Relaxed point defects in CaYBiSe4 (P2/m)

Each is one defect in a periodic cell, named by the atoms that it adds and removes. Nearby atoms may have rearranged, and its site needn't be the most stable one. Unless it was free, the lattice is the bulk crystal's, which may come from another functional.

Se in place of one Ca atom (Bi8Ca7Se33Y8, charge -3, atomic moments summing to 0.7 μB), loosely relaxed in r2SCAN+rVV10:
56
Lattice="-4.8446 8.29 -6.7473 -4.8446 -8.29 -6.7473 -14.1749 0 0.0215" pbc="T T T"
Se -9.358 -0.06 -12.356
Se -19.13 -0.002 -11.849
Se -12.57 0.01 -11.818
Se -15.554 2.085 -11.752
Se -15.557 -2.086 -11.75
Bi -10.797 -1.854 -10.507
Bi -10.784 1.873 -10.493
Y -21.577 -0.005 -10.422
Bi -17.995 -2.117 -10.14
Bi -17.998 2.117 -10.145
Y -7.26 -4.25 -9.971
Y -7.26 4.252 -9.982
Y -14.504 0.002 -9.938
Se -9.575 -0.002 -8.558
Se -16.619 -4.089 -8.471
Se -9.653 -4.086 -8.516
Se -13.145 -2.074 -8.509
Se -6.19 -2.041 -8.483
Se -6.189 2.047 -8.487
Se -13.145 2.075 -8.508
Se -16.621 4.087 -8.476
Se -9.654 4.084 -8.517
Se -16.803 0.002 -8.401
Ca -18.994 -4.105 -6.754
Ca -11.878 0 -6.783
Ca -18.992 4.108 -6.757
Ca -11.945 -4.121 -6.743
Ca -4.94 0.003 -6.744
Ca -11.946 4.121 -6.741
Se -17.456 -5.789 -5.081
Se -7.233 -4.126 -5.111
Se -7.234 4.127 -5.115
Se -17.4 5.774 -5.111
Se -14.282 -4.056 -4.99
Se -10.623 -2.077 -5.041
Se -17.729 -1.998 -4.995
Se -14.259 0.002 -5
Se -7.233 0.001 -5.041
Se -17.731 2.003 -4.994
Se -10.623 2.076 -5.04
Se -14.278 4.051 -4.981
Y -9.488 -4.166 -3.391
Bi -5.944 -2.114 -3.386
Y -9.504 -0.001 -3.386
Bi -5.945 2.117 -3.384
Y -9.486 4.167 -3.391
Bi -13.028 -2.011 -3.252
Y -2.361 0.003 -3.286
Bi -13.024 2.01 -3.25
Se -8.374 -2.091 -1.711
Se -1.232 -2.024 -1.658
Se -11.696 -0.002 -1.699
Se -4.734 0 -1.721
Se -1.229 2.022 -1.651
Se -8.376 2.09 -1.711
Ca -7.059 0 -0.001

Se in place of one Y atom (Bi8Ca8Se33Y7, charge +1), loosely relaxed in r2SCAN+rVV10:
56
Lattice="-4.8446 8.29 -6.7473 -4.8446 -8.29 -6.7473 -14.1749 0 0.0215" pbc="T T T"
Ca -16.829 -0.005 -13.476
Se -15.503 -2.076 -11.782
Se -19.215 -0.005 -11.773
Se -12.037 -0.008 -11.77
Se -15.497 2.064 -11.783
Se -22.457 -1.947 -11.673
Se -22.497 1.969 -11.703
Bi -17.973 -2.016 -10.168
Bi -17.984 2.009 -10.159
Bi -10.811 2.113 -10.151
Y -14.4 -4.146 -10.099
Bi -10.831 -2.121 -10.138
Y -14.373 -0.001 -10.137
Y -21.423 4.138 -10.09
Y -14.399 4.128 -10.094
Se -7.559 -0.073 -9.999
Se -9.563 -4.16 -8.462
Se -13.197 -2.069 -8.461
Se -6.201 -2.042 -8.489
Se -16.66 -0.009 -8.471
Se -6.176 2.042 -8.479
Se -13.2 2.054 -8.458
Se -9.565 4.15 -8.46
Se -16.67 -4.148 -8.435
Se -9.33 -0.006 -8.445
Se -16.667 4.147 -8.422
Se -6.133 6.206 -8.437
Ca -19.024 -0.004 -6.754
Ca -19.051 4.072 -6.777
Ca -11.938 -4.164 -6.736
Ca -19.007 -4.143 -6.738
Ca -12.088 -0.008 -6.657
Ca -11.944 4.147 -6.742
Se -10.639 -2.075 -5.055
Se -10.642 2.059 -5.058
Se -7.187 -4.219 -5.024
Se -14.322 -4.14 -5.037
Se -17.737 -2.088 -5.016
Se -14.355 -0.006 -5
Se -7.217 -0.005 -5.04
Se -17.737 2.072 -5.016
Se -14.327 4.128 -5.037
Se -7.189 4.213 -5.017
Bi -5.966 -2.062 -3.355
Y -9.516 -0.007 -3.371
Y -2.442 -0.014 -3.362
Bi -5.966 2.047 -3.353
Bi -13.057 -2.101 -3.343
Bi -13.059 2.081 -3.35
Y -16.579 4.111 -3.342
Se -8.395 -2.086 -1.715
Se -11.801 -0.005 -1.706
Se -4.739 -0.006 -1.699
Se -8.394 2.075 -1.715
Se -1.29 2.069 -1.691
Ca -14.157 -0.004 0.012

Se in place of one Y atom (Bi8Ca8Se33Y7, charge -1), loosely relaxed in r2SCAN+rVV10:
56
Lattice="-4.8446 8.29 -6.7473 -4.8446 -8.29 -6.7473 -14.1749 0 0.0215" pbc="T T T"
Ca -16.831 -0.007 -13.455
Ca -23.709 0.078 -13.342
Se -15.477 -2.069 -11.786
Se -19.194 -0.056 -11.76
Se -12.031 0.025 -11.812
Se -7.811 -0.535 -10.434
Bi -10.959 -2.173 -10.231
Y -14.366 0.038 -10.171
Bi -10.714 2.146 -10.18
Bi -18.068 1.997 -10.129
Y -14.387 4.131 -10.095
Y -7.264 4.145 -10.075
Y -7.207 -4.02 -9.969
Bi -17.97 -2.018 -10.04
Se -9.39 -0.132 -8.645
Se -9.599 -4.099 -8.459
Se -13.203 -2.074 -8.502
Se -16.62 0.038 -8.452
Se -6.167 2.048 -8.469
Se -13.211 2.059 -8.454
Se -6.1 -6.205 -8.404
Se -16.589 -4.18 -8.448
Se -16.679 4.14 -8.434
Se -9.575 4.158 -8.408
Se -5.956 -2.159 -8.246
Ca -4.927 3.996 -6.846
Ca -11.951 -4.161 -6.723
Ca -18.939 -4.101 -6.684
Ca -19.007 0.015 -6.743
Ca -12.032 -0.008 -6.717
Ca -11.982 4.157 -6.726
Se -17.745 5.986 -5.179
Se -10.657 2.041 -5.078
Se -7.261 4.092 -5.074
Se -10.657 -6.207 -5.044
Se -17.742 -5.966 -5.038
Se -14.323 -4.111 -5.021
Se -7.233 -4.123 -5.004
Se -10.654 -2.063 -5.043
Se -14.323 0.006 -5.006
Se -7.207 0.009 -5.016
Se -14.329 4.166 -4.972
Se -17.713 -1.997 -4.935
Se -17.71 2.106 -4.947
Bi -5.963 -2.065 -3.363
Y -9.509 -0.006 -3.368
Y -9.556 4.118 -3.395
Bi -13.075 -2.088 -3.311
Y -2.409 0.039 -3.314
Bi -5.925 2.04 -3.338
Bi -13.075 2.095 -3.326
Se -8.408 -2.074 -1.699
Se -11.779 0.01 -1.693
Se -4.727 0.022 -1.665
Se -8.389 2.073 -1.708
Se -1.26 -2.026 -1.65

Se in place of one Y atom (Bi8Ca8Se33Y7, charge -3), relaxed in r2SCAN+rVV10:
56
Lattice="-4.8446 8.29 -6.7473 -4.8446 -8.29 -6.7473 -14.1749 0 0.0215" pbc="T T T"
Ca -16.729 0.009 -13.441
Ca -23.701 -0.071 -13.293
Se -15.427 -2.056 -11.752
Se -19.084 -0.043 -11.823
Se -15.461 2.097 -11.764
Se -12.033 0.024 -11.712
Se -8.245 -1.201 -10.811
Y -21.46 -3.88 -10.217
Bi -18.077 1.966 -10.175
Y -14.36 -4.118 -10.064
Bi -17.976 -1.999 -10.075
Y -14.362 0.039 -10.084
Bi -10.686 2.051 -10.052
Y -7.277 4.096 -10.132
Y -14.36 4.158 -10.082
Bi -10.787 -1.92 -9.893
Se -6.147 -6.181 -8.46
Se -6.174 2.059 -8.513
Se -16.685 4.092 -8.492
Se -13.208 -6.2 -8.414
Se -16.623 -4.156 -8.406
Se -9.528 -4.138 -8.416
Se -6.009 -2.148 -8.358
Se -16.675 0.047 -8.437
Se -13.252 2.109 -8.407
Se -9.536 4.193 -8.409
Se -13.343 -2.049 -8.338
Se -9.676 0.081 -8.235
Ca -4.926 0.01 -6.813
Ca -5.013 4.025 -6.81
Ca -4.86 -4.15 -6.729
Ca -11.914 -4.128 -6.708
Ca -12.041 0.048 -6.661
Ca -11.899 4.169 -6.709
Se -17.094 5.781 -6.019
Se -17.781 -6.081 -5.029
Se -14.318 -4.106 -5.034
Se -7.229 -4.114 -4.976
Se -17.74 -2.016 -4.984
Se -10.663 -2.047 -4.99
Se -14.348 0.018 -4.959
Se -7.223 0.029 -4.995
Se -17.76 2.092 -4.997
Se -10.637 2.1 -4.984
Se -14.219 4.122 -4.982
Se -7.2 4.201 -4.943
Bi -5.953 -2.069 -3.378
Bi -13.081 -2.082 -3.295
Y -9.506 0.021 -3.337
Y -2.431 0.058 -3.329
Bi -13.072 2.126 -3.276
Bi -5.933 2.125 -3.348
Se -8.377 -2.055 -1.673
Se -1.313 -2.038 -1.692
Se -11.782 0.036 -1.704
Se -4.709 0.023 -1.679

Se in place of one Y atom (Bi8Ca8Se33Y7, charge -2, atomic moments summing to 0.6 μB), relaxed in r2SCAN+rVV10:
56
Lattice="-4.8446 8.29 -6.7473 -4.8446 -8.29 -6.7473 -14.1749 0 0.0215" pbc="T T T"
Ca -16.75 0.016 -13.459
Ca -23.727 0.003 -13.314
Se -15.444 -2.056 -11.773
Se -19.091 -0.014 -11.816
Se -15.473 2.096 -11.773
Se -12.015 0.009 -11.711
Se -8.192 -1.225 -10.767
Y -7.301 -3.964 -10.151
Bi -18.071 1.979 -10.162
Y -14.357 -4.125 -10.108
Bi -17.975 -1.98 -10.1
Y -14.363 0.043 -10.118
Bi -10.699 2.052 -10.05
Y -7.28 4.09 -10.095
Bi -10.801 -1.942 -9.877
Se -16.672 0.025 -8.451
Se -6.157 2.071 -8.476
Se -16.677 4.122 -8.491
Se -13.228 -6.201 -8.435
Se -6.13 -6.189 -8.439
Se -16.613 -4.152 -8.427
Se -9.557 -4.147 -8.391
Se -13.32 -2.058 -8.377
Se -6.025 -2.142 -8.378
Se -13.265 2.109 -8.427
Se -9.553 4.193 -8.401
Se -6.126 6.252 -8.402
Se -9.677 0.064 -8.249
Ca -4.911 0.012 -6.802
Ca -4.947 4.028 -6.799
Ca -11.946 -4.142 -6.701
Ca -4.835 -4.137 -6.717
Ca -12.052 0.051 -6.682
Ca -11.931 4.175 -6.73
Se -16.967 5.8 -5.946
Se -17.774 -6.087 -5.009
Se -14.334 -4.098 -5.023
Se -7.219 -4.115 -4.986
Se -17.73 -2.021 -4.969
Se -10.678 -2.043 -5.008
Se -14.344 0.037 -4.952
Se -7.224 0.028 -5.007
Se -17.749 2.082 -4.975
Se -10.658 2.101 -5.004
Se -14.284 4.104 -4.992
Se -7.175 4.205 -4.955
Y -9.514 -4.128 -3.365
Bi -5.955 -2.068 -3.373
Y -9.502 0.023 -3.368
Bi -13.093 -2.088 -3.315
Y -2.434 0.038 -3.309
Bi -13.065 2.127 -3.281
Bi -5.952 2.106 -3.348
Se -8.399 -2.049 -1.687
Se -4.711 0.02 -1.673
Se -11.807 0.07 -1.713

Ca in place of one Se atom (Bi8Ca9Se31Y8, charge +2), relaxed in r2SCAN+rVV10:
56
Lattice="-4.8446 8.29 -6.7473 -4.8446 -8.29 -6.7473 -14.1749 0 0.0215" pbc="T T T"
Se -19.09 -0.037 -11.877
Se -12.08 -0.069 -11.826
Se -22.604 2.007 -11.804
Y -21.293 -0.063 -10.357
Bi -17.79 2.054 -10.18
Bi -17.902 -2.137 -10.136
Y -14.393 -0.06 -10.134
Bi -10.824 1.793 -10.139
Bi -10.681 -1.762 -9.976
Se -16.687 -4.201 -8.478
Se -9.572 -4.108 -8.464
Se -13.225 -2.095 -8.489
Se -6.202 -2.054 -8.509
Se -16.652 -0.044 -8.481
Se -13.249 2.008 -8.492
Se -6.163 1.98 -8.536
Se -9.588 4.043 -8.486
Se -16.647 4.102 -8.483
Se -6.167 6.142 -8.487
Ca -11.954 -4.168 -6.786
Ca -4.89 -4.169 -6.777
Ca -18.979 -0.06 -6.762
Ca -12.028 4.114 -6.772
Ca -12.169 -0.069 -6.714
Ca -8.382 2.082 -6.727
Ca -19.001 4.126 -6.742
Se -10.639 -6.25 -5.076
Se -14.313 -4.2 -5.061
Se -10.666 -2.078 -5.089
Se -7.228 -0.039 -5.054
Se -10.717 1.997 -5.081
Se -7.233 4.054 -5.05
Se -10.658 6.147 -5.061
Se -17.752 6.204 -5.051
Se -7.196 -4.194 -5.011
Se -17.763 -2.123 -5.044
Se -14.404 -0.048 -5.019
Se -17.755 2.039 -5.032
Se -14.36 4.106 -5.044
Y -16.6 -4.181 -3.451
Y -9.513 -4.165 -3.416
Bi -6.002 -2.159 -3.41
Bi -13.089 -2.12 -3.388
Y -2.486 -0.052 -3.371
Y -2.469 4.127 -3.4
Y -9.568 -0.058 -3.338
Bi -13.194 2.036 -3.339
Bi -5.933 2.114 -3.319
Y -9.53 4.123 -3.349
Se -8.406 -2.113 -1.733
Se -11.849 -0.032 -1.73
Se -4.724 -0.04 -1.715
Se -8.408 2.035 -1.726
Se -1.331 2.045 -1.72
Ca -7.055 -0.048 -0.057
Ca -14.195 -0.053 -0.032

Ca in place of one Se atom (Bi8Ca9Se31Y8, charge +4), loosely relaxed in r2SCAN+rVV10:
56
Lattice="-4.8446 8.29 -6.7473 -4.8446 -8.29 -6.7473 -14.1749 0 0.0215" pbc="T T T"
Se -19.05 -0.043 -11.895
Se -12.097 -0.065 -11.829
Se -22.62 2.009 -11.782
Se -15.477 2.042 -11.814
Y -21.211 -0.06 -10.409
Bi -10.981 2.083 -10.325
Bi -10.87 -2.203 -10.179
Bi -17.77 2.056 -10.17
Bi -17.878 -2.138 -10.125
Y -14.392 -0.059 -10.145
Y -14.45 -4.176 -10.029
Se -9.586 -4.164 -8.463
Se -13.23 -2.117 -8.472
Se -6.218 -2.037 -8.511
Se -16.63 -0.045 -8.475
Se -13.244 2.029 -8.497
Se -6.183 1.972 -8.529
Se -16.628 4.107 -8.476
Se -9.598 4.093 -8.489
Se -6.159 6.138 -8.475
Se -16.691 -4.207 -8.445
Ca -19.017 -4.159 -6.777
Ca -18.958 -0.059 -6.774
Ca -18.919 4.111 -6.788
Ca -12.038 4.128 -6.753
Ca -19.042 8.235 -6.766
Ca -11.973 -4.188 -6.749
Ca -12.224 -0.06 -6.653
Ca -8.333 2.196 -6.675
Se -7.233 -4.249 -5.083
Se -10.649 -2.07 -5.103
Se -7.233 -0.011 -5.071
Se -10.688 2.009 -5.088
Se -14.31 -4.208 -5.049
Se -17.76 -2.117 -5.036
Se -14.418 -0.046 -5.01
Se -17.753 2.031 -5.019
Se -14.351 4.109 -5.035
Se -7.186 4.216 -5.016
Se -10.644 6.134 -5.045
Se -17.772 6.184 -5.029
Y -16.581 -4.176 -3.45
Y -9.563 -4.152 -3.384
Bi -13.091 -2.119 -3.376
Bi -5.962 -2.077 -3.377
Y -2.45 -0.057 -3.38
Y -16.605 4.117 -3.381
Y -9.582 -0.058 -3.323
Bi -13.201 2.032 -3.324
Bi -5.891 2.001 -3.277
Se -8.385 -2.111 -1.746
Se -4.727 -0.066 -1.708
Se -11.852 -0.034 -1.718
Se -8.388 2.029 -1.733
Se -1.328 2.042 -1.708
Ca -7.059 -0.056 -0.043

Ca in place of one Se atom (Bi8Ca9Se31Y8, charge -2), relaxed in r2SCAN+rVV10:
56
Lattice="-4.8446 8.29 -6.7473 -4.8446 -8.29 -6.7473 -14.1749 0 0.0215" pbc="T T T"
Se -19.085 -0.066 -11.86
Se -12.164 0 -11.939
Y -21.484 -0.117 -10.306
Bi -17.899 -2.156 -10.169
Y -14.263 -0.126 -10.221
Bi -17.823 2.006 -10.222
Bi -10.791 1.63 -10.098
Se -9.56 -4.32 -8.482
Se -16.71 -4.23 -8.483
Se -20.281 -2.129 -8.529
Se -13.384 -2.143 -8.487
Se -16.67 -0.054 -8.541
Se -20.281 2.031 -8.534
Se -13.299 2.01 -8.524
Se -16.652 4.058 -8.504
Se -9.588 4.09 -8.513
Se -6.212 6.13 -8.501
Bi -9.598 -0.487 -8.401
Ca -11.93 -4.101 -6.906
Ca -4.941 -4.223 -6.784
Ca -19.015 -0.072 -6.815
Ca -12.193 -0.098 -6.793
Ca -8.43 2.019 -6.808
Ca -12.029 4.077 -6.81
Ca -4.856 4.146 -6.74
Ca -4.938 8.157 -6.71
Se -17.644 6.133 -5.196
Se -17.74 -6.284 -5.109
Se -10.684 -6.26 -5.122
Se -14.317 -4.191 -5.082
Se -7.309 -4.091 -5.138
Se -17.787 -2.139 -5.073
Se -7.274 -0.082 -5.089
Se -17.765 2.001 -5.072
Se -10.75 2.02 -5.052
Se -7.251 4.018 -5.088
Se -14.348 4.056 -5.058
Se -10.662 6.13 -5.134
Se -10.743 -2.107 -5.034
Se -14.422 -0.081 -4.992
Y -16.615 -4.214 -3.463
Y -9.521 -4.21 -3.477
Bi -6.055 -2.203 -3.472
Bi -13.097 -2.156 -3.358
Y -9.591 -0.058 -3.382
Y -2.508 -0.061 -3.372
Y -9.485 4.157 -3.385
Y -2.574 4.169 -3.444
Bi -13.193 2.037 -3.333
Bi -5.938 2.106 -3.344
Se -8.432 -2.132 -1.765
Se -4.766 -0.096 -1.762
Se -8.419 2.019 -1.753
Se -1.341 2.015 -1.753
Se -11.859 -0.05 -1.73
Ca -7.083 -0.051 -0.068

Ca in place of one Se atom (Bi8Ca9Se31Y8, charge +3, atomic moments summing to 0.5 μB), relaxed in r2SCAN+rVV10:
56
Lattice="-4.8446 8.29 -6.7473 -4.8446 -8.29 -6.7473 -14.1749 0 0.0215" pbc="T T T"
Se -19.084 -0.039 -11.878
Se -12.108 -0.069 -11.847
Se -22.617 2.008 -11.8
Se -15.487 2.041 -11.816
Y -21.272 -0.07 -10.373
Bi -10.918 1.942 -10.238
Bi -17.79 2.051 -10.175
Y -14.404 -4.17 -10.062
Bi -17.895 -2.14 -10.13
Y -14.401 -0.064 -10.141
Bi -10.75 -1.924 -10.039
Se -16.686 -4.203 -8.467
Se -9.579 -4.134 -8.467
Se -13.234 -2.104 -8.48
Se -6.213 -2.055 -8.508
Se -16.648 -0.047 -8.48
Se -13.258 2.012 -8.49
Se -6.179 1.977 -8.535
Se -16.644 4.103 -8.478
Se -9.595 4.077 -8.492
Se -6.162 6.14 -8.491
Ca -19.034 -4.171 -6.775
Ca -11.963 -4.179 -6.771
Ca -18.976 -0.06 -6.772
Ca -18.968 4.121 -6.764
Ca -12.034 4.119 -6.764
Ca -12.172 -0.073 -6.696
Ca -8.343 2.174 -6.683
Se -14.311 -4.204 -5.058
Se -10.647 -2.087 -5.091
Se -7.234 -0.026 -5.068
Se -10.698 2.005 -5.084
Se -10.657 6.138 -5.054
Se -17.762 6.191 -5.052
Se -7.185 -4.292 -5.01
Se -17.762 -2.12 -5.046
Se -14.397 -0.048 -5.025
Se -17.755 2.032 -5.03
Se -14.356 4.105 -5.043
Se -7.181 4.168 -4.993
Y -16.591 -4.179 -3.456
Y -9.546 -4.17 -3.385
Bi -13.089 -2.12 -3.384
Bi -5.965 -2.097 -3.376
Y -2.46 -0.056 -3.389
Y -2.452 4.12 -3.409
Y -9.573 -0.06 -3.332
Bi -13.195 2.033 -3.338
Bi -5.919 2.079 -3.306
Se -8.393 -2.113 -1.74
Se -4.726 -0.061 -1.718
Se -11.851 -0.034 -1.728
Se -8.399 2.028 -1.727
Se -1.331 2.041 -1.722
Ca -14.201 -0.057 -0.033
Ca -7.064 -0.052 -0.045

Ca in place of one Se atom (Bi8Ca9Se31Y8, charge -1, atomic moments summing to 0.6 μB), relaxed in r2SCAN+rVV10:
56
Lattice="-4.8446 8.29 -6.7473 -4.8446 -8.29 -6.7473 -14.1749 0 0.0215" pbc="T T T"
Se -19.057 -0.061 -11.885
Se -12.117 -0.034 -11.872
Y -21.395 -0.125 -10.382
Bi -17.877 -2.161 -10.166
Y -14.279 -0.125 -10.209
Bi -17.808 2.005 -10.214
Bi -10.822 1.689 -10.126
Se -16.7 -4.235 -8.497
Se -9.588 -4.229 -8.506
Se -20.268 -2.122 -8.539
Se -13.328 -2.14 -8.503
Se -16.657 -0.059 -8.533
Se -20.319 1.99 -8.545
Se -13.288 2.01 -8.522
Se -16.659 4.061 -8.493
Se -9.598 4.07 -8.514
Se -6.22 6.121 -8.493
Bi -9.613 -0.594 -8.433
Ca -11.949 -4.123 -6.883
Ca -4.924 -4.214 -6.791
Ca -18.999 -0.073 -6.812
Ca -12.246 -0.109 -6.762
Ca -8.422 2.045 -6.785
Ca -12.038 4.085 -6.803
Ca -4.857 4.143 -6.74
Ca -4.936 8.168 -6.727
Se -17.75 -6.285 -5.102
Se -10.674 -6.26 -5.111
Se -14.316 -4.199 -5.072
Se -7.297 -4.114 -5.128
Se -17.787 -2.14 -5.07
Se -7.285 -0.071 -5.114
Se -17.766 2.008 -5.066
Se -10.752 2 -5.077
Se -7.258 4.029 -5.106
Se -14.353 4.065 -5.057
Se -10.646 6.127 -5.134
Se -17.714 6.153 -5.131
Se -10.748 -2.109 -5.03
Se -14.442 -0.085 -4.987
Y -16.614 -4.212 -3.47
Y -9.527 -4.201 -3.464
Bi -6.057 -2.206 -3.478
Y -9.599 -0.058 -3.373
Y -2.515 -0.064 -3.366
Bi -5.946 2.136 -3.355
Y -9.48 4.156 -3.383
Y -2.553 4.157 -3.44
Bi -13.107 -2.154 -3.349
Bi -13.207 2.026 -3.339
Se -8.428 -2.127 -1.767
Se -4.771 -0.073 -1.771
Se -8.418 2.019 -1.757
Se -11.864 -0.048 -1.725
Se -1.348 2.024 -1.746
Ca -7.063 -0.052 -0.078

Y in place of one Se atom (Bi8Ca8Se31Y9, charge +1), relaxed in r2SCAN+rVV10:
56
Lattice="-4.8446 8.29 -6.7473 -4.8446 -8.29 -6.7473 -14.1749 0 0.0215" pbc="T T T"
Se -19.031 -0.047 -11.909
Se -15.445 1.987 -11.822
Se -11.559 -0.498 -11.067
Y -21.377 -0.138 -10.484
Bi -17.898 -2.153 -10.165
Bi -17.766 1.998 -10.213
Y -14.355 -4.14 -10.081
Y -14.303 -0.14 -10.057
Bi -10.761 2.012 -10.022
Bi -9.882 -0.758 -8.831
Se -9.607 -4.267 -8.558
Se -6.178 -2.084 -8.589
Se -6.225 1.977 -8.578
Se -16.726 -4.247 -8.509
Se -16.646 -0.049 -8.491
Se -13.265 2.065 -8.48
Se -16.668 4.069 -8.499
Se -13.476 -2.196 -8.356
Se -9.542 4.208 -8.438
Ca -11.928 -4.143 -6.868
Ca -4.941 -4.189 -6.838
Ca -19.015 -0.066 -6.841
Y -8.473 2.035 -6.835
Ca -19.033 4.138 -6.764
Ca -12.055 4.15 -6.763
Ca -12.247 -0.117 -6.741
Ca -4.934 8.167 -6.716
Se -7.384 -0.055 -5.255
Se -17.588 6.119 -5.282
Se -7.344 3.956 -5.219
Se -17.783 -6.237 -5.108
Se -14.283 -4.218 -5.073
Se -7.296 -4.142 -5.12
Se -17.804 -2.129 -5.108
Se -10.716 -2.096 -5.054
Se -17.777 2.01 -5.109
Se -10.731 2.002 -5.125
Se -10.609 6.173 -5.079
Se -14.449 -0.083 -5.011
Se -14.34 4.076 -5.048
Y -16.571 -4.176 -3.536
Bi -6.076 -2.15 -3.527
Y -2.555 4.158 -3.503
Y -9.55 -4.18 -3.424
Bi -13.102 -2.138 -3.37
Y -2.511 -0.057 -3.419
Bi -5.934 2.123 -3.372
Y -9.623 -0.048 -3.347
Bi -13.239 2.014 -3.328
Se -8.41 -2.099 -1.775
Se -1.378 -2.146 -1.762
Se -4.788 -0.058 -1.821
Se -8.403 2.013 -1.763
Se -11.877 -0.038 -1.718
Se -1.37 2.009 -1.745
Ca -7.037 -0.042 -0.073

Y in place of one Se atom (Bi8Ca8Se31Y9, charge +3), loosely relaxed in r2SCAN+rVV10:
56
Lattice="-4.8446 8.29 -6.7473 -4.8446 -8.29 -6.7473 -14.1749 0 0.0215" pbc="T T T"
Se -19.095 0.027 -11.864
Se -22.598 -2.014 -11.787
Se -12.071 0.064 -11.842
Y -21.295 0.067 -10.346
Bi -17.771 -2.057 -10.179
Bi -10.844 -1.787 -10.163
Y -14.398 0.06 -10.15
Bi -17.908 2.133 -10.141
Y -14.41 4.148 -10.073
Bi -10.663 1.728 -9.964
Se -6.164 -6.144 -8.471
Se -16.629 -4.112 -8.489
Se -9.576 -4.026 -8.451
Se -13.254 -2.01 -8.506
Se -6.198 -1.981 -8.492
Se -16.642 0.046 -8.487
Se -6.191 2.049 -8.498
Se -13.222 2.095 -8.511
Se -9.578 4.122 -8.459
Se -16.689 4.202 -8.479
Ca -12.065 -4.124 -6.775
Ca -18.947 0.062 -6.761
Ca -11.974 4.164 -6.791
Ca -4.866 4.166 -6.771
Ca -18.945 -4.141 -6.749
Y -8.346 -2.163 -6.678
Ca -12.194 0.079 -6.728
Se -10.662 -6.148 -5.073
Se -7.249 -4.054 -5.09
Se -10.688 -1.999 -5.131
Se -7.262 0.014 -5.118
Se -10.67 2.075 -5.099
Se -14.315 4.203 -5.053
Se -10.659 6.248 -5.084
Se -17.747 -6.208 -5.038
Se -14.373 -4.113 -5.046
Se -17.746 -2.043 -5.018
Se -14.412 0.045 -5.018
Se -17.763 2.117 -5.025
Se -7.173 4.189 -4.998
Y -16.582 4.168 -3.451
Y -2.46 -4.135 -3.385
Y -2.473 0.05 -3.36
Bi -13.089 2.115 -3.393
Bi -6.007 2.153 -3.416
Y -9.517 4.165 -3.428
Bi -5.899 -2.108 -3.286
Bi -13.222 -2.044 -3.343
Y -9.581 0.061 -3.342
Se -8.408 2.106 -1.753
Se -8.408 -2.038 -1.746
Se -1.314 -2.046 -1.714
Se -11.843 0.019 -1.746
Se -4.739 0.016 -1.716
Ca -7.085 0.046 -0.059
Ca -14.164 0.048 -0.031

Y in place of one Se atom (Bi8Ca8Se31Y9, charge +5), loosely relaxed in r2SCAN+rVV10:
56
Lattice="-4.8446 8.29 -6.7473 -4.8446 -8.29 -6.7473 -14.1749 0 0.0215" pbc="T T T"
Se -19.039 0.018 -11.861
Se -15.471 -2.054 -11.785
Se -22.609 -2.025 -11.759
Se -12.088 0.043 -11.819
Se -22.615 2.09 -11.758
Y -21.212 0.055 -10.397
Bi -10.99 -2.086 -10.331
Bi -17.728 -2.069 -10.152
Bi -10.858 2.179 -10.171
Y -14.386 0.043 -10.111
Bi -17.873 2.12 -10.104
Y -14.459 4.157 -9.962
Se -13.224 -2.039 -8.471
Se -6.221 -1.98 -8.476
Se -6.205 2.015 -8.494
Se -13.198 2.105 -8.46
Se -6.149 -6.142 -8.447
Se -16.599 -4.127 -8.449
Se -9.566 -4.073 -8.429
Se -16.615 0.036 -8.446
Se -9.573 4.125 -8.445
Se -16.691 4.201 -8.419
Ca -11.893 -8.242 -6.753
Ca -18.867 -4.128 -6.781
Ca -18.933 0.049 -6.756
Ca -19.014 4.145 -6.76
Ca -12.046 -4.155 -6.731
Ca -11.958 4.172 -6.718
Y -8.296 -2.313 -6.616
Ca -12.208 0.059 -6.642
Se -10.642 -2.023 -5.103
Se -7.246 -0.051 -5.092
Se -10.632 2.047 -5.07
Se -7.223 4.214 -5.068
Se -10.617 -6.138 -5.013
Se -7.172 -4.197 -5.006
Se -14.346 -4.131 -5.026
Se -17.743 -2.043 -4.991
Se -14.403 0.037 -4.999
Se -17.759 2.103 -5.015
Se -14.293 4.203 -5.021
Y -16.582 -4.135 -3.366
Y -2.427 0.053 -3.365
Bi -13.077 2.105 -3.351
Bi -5.961 2.052 -3.366
Y -9.544 4.14 -3.359
Y -16.559 4.15 -3.449
Bi -13.232 -2.051 -3.303
Y -9.573 0.045 -3.279
Bi -5.85 -2.013 -3.215
Se -1.32 -2.053 -1.694
Se -8.366 -2.042 -1.705
Se -11.843 0.003 -1.707
Se -4.71 0.063 -1.681
Se -8.367 2.089 -1.726
Ca -14.178 0.036 -0.008
